Relaxed surfaces of BaMgSi (P4/nmm)

Miller indices refer to the conventional cell with roughly a = 4.6 Å, c = 7.9 Å. A slab's termination, or an adsorbate's site, needn't be the most stable one. Unless it was free, the lattice is the bulk crystal's, which may come from another functional.

A (001) slab (2 Ba, 2 Mg and 2 Si atoms), relaxed in RPBE:
6
Lattice="4.6955 0 0 0 4.6955 0 0 0 21.1622" pbc="T T F"
Ba 3.522 3.522 7.895
Si 1.174 1.174 8.97
Mg 3.522 1.174 10.581
Mg 1.174 3.522 10.581
Si 3.522 3.522 12.192
Ba 1.174 1.174 13.267

A (001) slab with H added as an adsorbate (4 Ba, 1 H, 4 Mg and 4 Si atoms), relaxed in RPBE with the first 8 atoms held:
13
Lattice="4.6955 4.6955 0 -4.6955 4.6955 0 0 0 21.1622" pbc="T T F"
Ba -1.174 3.522 6.645
Ba 3.522 3.522 6.645
Si 1.174 1.174 7.72
Si 1.174 5.869 7.72
Mg -1.174 1.174 9.331
Mg -3.522 3.522 9.331
Mg 1.174 3.522 9.331
Mg -1.174 5.869 9.331
Si -1.174 3.508 10.836
Si 3.522 3.535 10.836
Ba -3.274 5.869 12.24
Ba 0.926 5.869 12.24
H -1.174 5.869 13.742

A (001) slab with H added as an adsorbate (4 Ba, 1 H, 4 Mg and 4 Si atoms), relaxed in RPBE with the first 8 atoms held:
13
Lattice="4.6955 4.6955 0 -4.6955 4.6955 0 0 0 21.1622" pbc="T T F"
Ba -1.174 3.522 6.645
Ba 3.522 3.522 6.645
Si 1.174 1.174 7.72
Si 1.174 5.869 7.72
Mg -1.174 1.174 9.331
Mg -3.522 3.522 9.331
Mg 1.174 3.522 9.331
Mg -1.174 5.869 9.331
Si 3.522 3.522 10.909
Si -1.174 3.522 10.962
Ba 1.174 1.174 12.045
Ba 1.174 5.869 12.045
H 3.522 3.522 12.524

A (001) slab with O added as an adsorbate (4 Ba, 4 Mg, 1 O and 4 Si atoms), relaxed in RPBE with the first 8 atoms held:
13
Lattice="4.6955 4.6955 0 -4.6955 4.6955 0 0 0 21.1622" pbc="T T F"
Ba -1.174 3.522 6.645
Ba 3.522 3.522 6.645
Si 1.174 1.174 7.72
Si 1.174 5.869 7.72
Mg -1.174 1.174 9.331
Mg -3.522 3.522 9.331
Mg 1.174 3.522 9.331
Mg -1.174 5.869 9.331
Si -1.174 3.474 10.943
Si -1.174 8.208 10.95
Ba 0.984 0.984 12.11
Ba 1.364 5.679 12.11
O 3.522 4.237 12.538

A (001) slab with O added as an adsorbate (4 Ba, 4 Mg, 1 O and 4 Si atoms), relaxed in RPBE with the first 8 atoms held:
13
Lattice="4.6955 4.6955 0 -4.6955 4.6955 0 0 0 21.1622" pbc="T T F"
Ba -1.174 3.522 6.645
Ba 3.522 3.522 6.645
Si 1.174 1.174 7.72
Si 1.174 5.869 7.72
Mg -1.174 1.174 9.331
Mg -3.522 3.522 9.331
Mg 1.174 3.522 9.331
Mg -1.174 5.869 9.331
Si 3.505 3.505 10.936
Si -1.206 3.489 10.954
Ba 0.967 0.967 12.138
Ba 1.163 5.858 12.05
O 3.872 3.872 12.577

A (001) slab with O added as an adsorbate (4 Ba, 4 Mg, 1 O and 4 Si atoms), relaxed in RPBE with the first 8 atoms held:
13
Lattice="4.6955 4.6955 0 -4.6955 4.6955 0 0 0 21.1622" pbc="T T F"
Ba -1.174 3.522 6.645
Ba 3.522 3.522 6.645
Si 1.174 1.174 7.72
Si 1.174 5.869 7.72
Mg -1.174 1.174 9.331
Mg -3.522 3.522 9.331
Mg 1.174 3.522 9.331
Mg -1.174 5.869 9.331
Si 3.522 3.522 10.931
Si -1.174 3.522 10.968
Ba 1.174 1.174 12.087
Ba 1.174 5.869 12.087
O 3.522 3.522 12.63
